Relaxed structures: P4/nmm BaHBr(001) on I41/amd ZrSiO4(110)

4 cells of BaHBr(001) on 3 of ZrSiO4(110), with [010] along [1-10]; the film is strained by +3.4% and −0.6% in the plane and −1.3% along its normal. The learned potential PET-MAD placed the film on the substrate, for up to three pairs of terminations. DFT then relaxed up to 6 Å on each side of the interface, with the rest of the substrate held and the rest of the film rigid, and the same atoms of each slab alone.

The interface (24 Ba, 24 Br, 24 H, 96 O, 24 Si and 24 Zr atoms), relaxed in r2SCAN+rVV10:
216
Lattice="-7.8639 5.0422 0 -0.9175 -10.0844 0 0 0 53.76" pbc="T T F"
O -2.27 -8.991 7.116
O -1.866 -6.146 7.101
O -4.586 -3.949 7.116
O -4.182 -1.104 7.101
O -6.901 1.093 7.116
O -6.497 3.938 7.101
Si -2.075 -7.565 7.904
Si -4.39 -2.522 7.904
Si -6.706 2.52 7.904
Zr -6.01 -5.044 8.146
Zr -0.462 -5.044 8.146
Zr -2.777 -0.002 8.146
O -3.428 -7.848 8.846
O -5.744 -2.806 8.846
O -8.059 2.237 8.846
O -0.733 -7.268 8.861
O -3.048 -2.226 8.861
O -5.364 2.816 8.861
O -7.46 -4.624 9.547
O -1.912 -4.624 9.547
O -4.227 0.418 9.547
O -4.563 -5.456 9.556
O -6.878 -0.414 9.556
O -1.33 -0.414 9.556
Si -3.234 -5.042 10.403
Zr -7.165 -2.52 10.376
Zr -1.617 -2.52 10.376
Si -5.55 0.001 10.403
Si -0.001 0.001 10.403
Zr -3.932 2.522 10.376
O -1.053 -8.723 11.263
O -3.094 -6.405 11.258
O -3.369 -3.68 11.263
O -5.409 -1.363 11.258
O -5.684 1.362 11.263
O -7.724 3.679 11.258
O -5.868 -6.407 11.858
O -6.145 -3.678 11.856
O -0.597 -3.678 11.856
O -8.183 -1.365 11.858
O -2.635 -1.365 11.858
O -2.912 1.364 11.856
Zr -2.075 -7.563 12.723
Si -6.007 -5.042 12.723
Si -0.459 -5.042 12.723
Zr -4.391 -2.521 12.723
Si -2.774 0 12.723
Zr -6.706 2.521 12.723
O -7.311 -5.481 13.585
O -1.763 -5.481 13.585
O -4.703 -4.604 13.585
O -4.078 -0.438 13.585
O -7.018 0.438 13.585
O -1.47 0.438 13.585
O -3.545 -7.125 14.198
O -8.469 -2.959 14.198
O -2.921 -2.96 14.198
O -5.861 -2.083 14.198
O -0.312 -2.083 14.198
O -5.236 2.083 14.198
Zr -3.233 -5.042 15.059
Si -7.165 -2.521 15.059
Si -1.616 -2.521 15.059
Zr -5.548 0 15.059
Zr 0 0 15.059
Si -3.932 2.521 15.059
O -4.995 -6.195 15.92
O -7.019 -3.889 15.92
O -1.471 -3.889 15.92
O -7.311 -1.153 15.92
O -1.762 -1.153 15.92
O -3.786 1.153 15.92
O -1.929 -8.932 16.533
O -2.221 -6.195 16.533
O -4.245 -3.889 16.533
O -4.537 -1.153 16.533
O -6.56 1.153 16.533
O -6.852 3.889 16.533
Si -2.075 -7.563 17.394
Zr -6.007 -5.042 17.394
Zr -0.459 -5.042 17.394
Si -4.391 -2.521 17.394
Zr -2.774 0 17.394
Si -6.706 2.521 17.394
O -3.38 -8.002 18.256
O -0.771 -7.125 18.256
O -5.695 -2.959 18.256
O -3.086 -2.083 18.256
O -8.01 2.083 18.256
O -5.402 2.959 18.256
O -4.537 -5.481 18.868
O -7.477 -4.604 18.868
O -1.929 -4.604 18.868
O -6.853 -0.438 18.868
O -1.304 -0.438 18.868
O -4.244 0.438 18.868
Si -3.233 -5.042 19.73
Zr -7.165 -2.521 19.73
Zr -1.616 -2.521 19.73
Si -5.548 0 19.73
Si 0 0 19.73
Zr -3.932 2.521 19.73
O -1.066 -8.721 20.59
O -3.085 -6.407 20.589
O -3.37 -3.676 20.602
O -5.404 -1.363 20.597
O -5.69 1.361 20.602
O -7.728 3.674 20.599
O -5.855 -6.409 21.186
O -6.165 -3.673 21.183
O -0.572 -3.694 21.205
O -8.159 -1.366 21.195
O -2.66 -1.349 21.207
O -2.929 1.361 21.193
Zr -2.076 -7.568 22.043
Si -6.019 -5.041 22.021
Zr -4.394 -2.491 22.084
Si -8.275 -0.011 22.069
Si -2.818 0.009 22.076
Zr -6.702 2.497 22.092
O -7.34 -5.488 22.868
O -1.741 -5.474 22.912
O -4.705 -4.59 22.877
O -1.491 0.424 22.926
O -4.12 -0.398 22.964
O -6.981 0.403 22.967
O -3.52 -7.208 23.504
O -8.503 -2.889 23.513
O -2.926 -2.827 23.584
O -5.84 -2.182 23.572
O -0.313 -2.218 23.588
O -5.261 2.212 23.594
Zr -3.239 -5.039 24.23
Zr -0.001 -0.003 24.267
Si -4.824 -7.524 24.48
Si -7.18 -2.573 24.457
Zr -5.559 -0.006 24.491
Si -1.619 -2.531 24.585
O -7.296 -4.013 25.231
O -4.644 -6.09 25.272
O -1.934 -3.933 25.433
O -7.121 -1.237 25.37
O -3.993 1.205 25.37
O -1.314 -1.143 25.451
Br -4.166 -1.572 26.607
Br -6.961 1.487 26.559
Br -2.092 -7.767 26.841
Br -6.096 -5.204 27.724
Ba -2.938 -4.551 28.149
Ba -6.942 -2.035 28.095
Ba -4.244 1.73 28.138
Ba -0.454 -0.796 28.193
H -0.948 -5.74 29.481
H -1.697 -2.689 29.467
H -5.617 -0.151 29.516
H -2.411 0.4 29.537
H -3.946 -6.499 29.603
H -8.176 -3.876 29.621
H -4.775 -3.206 29.598
H -6.446 2.892 29.628
Ba -6.077 -5.196 30.929
Ba -2.132 -7.712 31.022
Ba -3.663 -1.405 31.027
Ba -7.569 1.09 31.024
Br -2.894 -4.567 32.063
Br -6.826 -2.045 32.063
Br -0.469 -0.785 32.063
Br -4.401 1.736 32.063
Br -2.14 -7.718 34.353
Br -6.072 -5.197 34.353
Br -3.647 -1.415 34.353
Br -7.579 1.106 34.353
Ba -2.895 -4.569 35.425
Ba -6.827 -2.048 35.425
Ba -0.47 -0.787 35.425
Ba -4.402 1.734 35.425
H -4.11 -6.456 36.827
H -0.929 -5.829 36.831
H -8.042 -3.935 36.827
H -4.861 -3.307 36.831
H -1.685 -2.675 36.827
H -5.617 -0.154 36.827
H -2.436 0.474 36.831
H -6.368 2.995 36.831
Ba -2.142 -7.718 38.232
Ba -6.074 -5.197 38.232
Ba -3.649 -1.416 38.232
Ba -7.581 1.105 38.232
Br -2.894 -4.567 39.304
Br -6.826 -2.045 39.304
Br -0.469 -0.785 39.304
Br -4.401 1.736 39.304
Br -2.14 -7.718 41.594
Br -6.072 -5.197 41.594
Br -3.647 -1.415 41.594
Br -7.579 1.106 41.594
Ba -2.902 -4.566 42.653
Ba -6.833 -2.044 42.653
Ba -0.477 -0.784 42.653
Ba -4.409 1.737 42.653
H -4.113 -6.455 44.041
H -0.933 -5.831 44.046
H -8.045 -3.934 44.041
H -4.865 -3.31 44.046
H -1.688 -2.673 44.041
H -5.62 -0.152 44.041
H -2.44 0.471 44.046
H -6.372 2.993 44.046
Ba -2.144 -7.715 45.423
Ba -6.076 -5.194 45.423
Ba -3.652 -1.413 45.423
Ba -7.584 1.109 45.423
Br -2.897 -4.563 46.566
Br -6.829 -2.042 46.566
Br -0.472 -0.781 46.566
Br -4.404 1.74 46.566

The strained slab of P4/nmm BaHBr(001) alone (24 Ba, 24 Br and 24 H atoms), relaxed in r2SCAN+rVV10:
72
Lattice="-7.8639 5.0422 0 -0.9175 -10.0844 0 0 0 33.6" pbc="T T F"
Br -2.155 -7.734 7.071
Br -6.087 -5.225 7.077
Br -3.663 -1.433 7.068
Br -7.597 1.089 7.074
Ba -2.912 -4.583 8.208
Ba -6.844 -2.062 8.207
Ba -0.492 -0.802 8.21
Ba -4.422 1.724 8.212
H -4.122 -6.478 9.585
H -0.945 -5.846 9.588
H -8.054 -3.957 9.582
H -4.879 -3.324 9.586
H -1.701 -2.699 9.584
H -5.634 -0.177 9.584
H -2.455 0.458 9.587
H -6.389 2.978 9.592
Ba -2.156 -7.736 10.969
Ba -6.091 -5.213 10.97
Ba -3.665 -1.434 10.97
Ba -7.597 1.086 10.97
Br -2.909 -4.587 12.029
Br -6.841 -2.066 12.029
Br -0.484 -0.805 12.029
Br -4.416 1.716 12.029
Br -2.155 -7.738 14.319
Br -6.087 -5.217 14.319
Br -3.662 -1.436 14.319
Br -7.594 1.086 14.319
Ba -2.91 -4.589 15.391
Ba -6.842 -2.068 15.391
Ba -0.486 -0.807 15.391
Ba -4.418 1.714 15.391
H -4.125 -6.477 16.793
H -0.944 -5.849 16.797
H -8.057 -3.956 16.793
H -4.876 -3.328 16.797
H -1.701 -2.695 16.793
H -5.633 -0.174 16.793
H -2.451 0.454 16.797
H -6.383 2.975 16.797
Ba -2.157 -7.739 18.198
Ba -6.089 -5.218 18.198
Ba -3.664 -1.436 18.198
Ba -7.596 1.085 18.198
Br -2.909 -4.587 19.27
Br -6.841 -2.066 19.27
Br -0.484 -0.805 19.27
Br -4.416 1.716 19.27
Br -2.155 -7.738 21.56
Br -6.087 -5.217 21.56
Br -3.662 -1.436 21.56
Br -7.594 1.086 21.56
Ba -2.917 -4.586 22.618
Ba -6.849 -2.065 22.618
Ba -0.492 -0.804 22.618
Ba -4.424 1.717 22.618
H -4.128 -6.476 24.007
H -0.948 -5.852 24.011
H -8.06 -3.955 24.007
H -4.88 -3.331 24.011
H -1.703 -2.694 24.007
H -5.635 -0.173 24.007
H -2.456 0.451 24.011
H -6.388 2.972 24.011
Ba -2.16 -7.736 25.389
Ba -6.092 -5.215 25.389
Ba -3.667 -1.433 25.389
Ba -7.599 1.088 25.389
Br -2.912 -4.583 26.532
Br -6.844 -2.062 26.532
Br -0.487 -0.802 26.532
Br -4.419 1.719 26.532
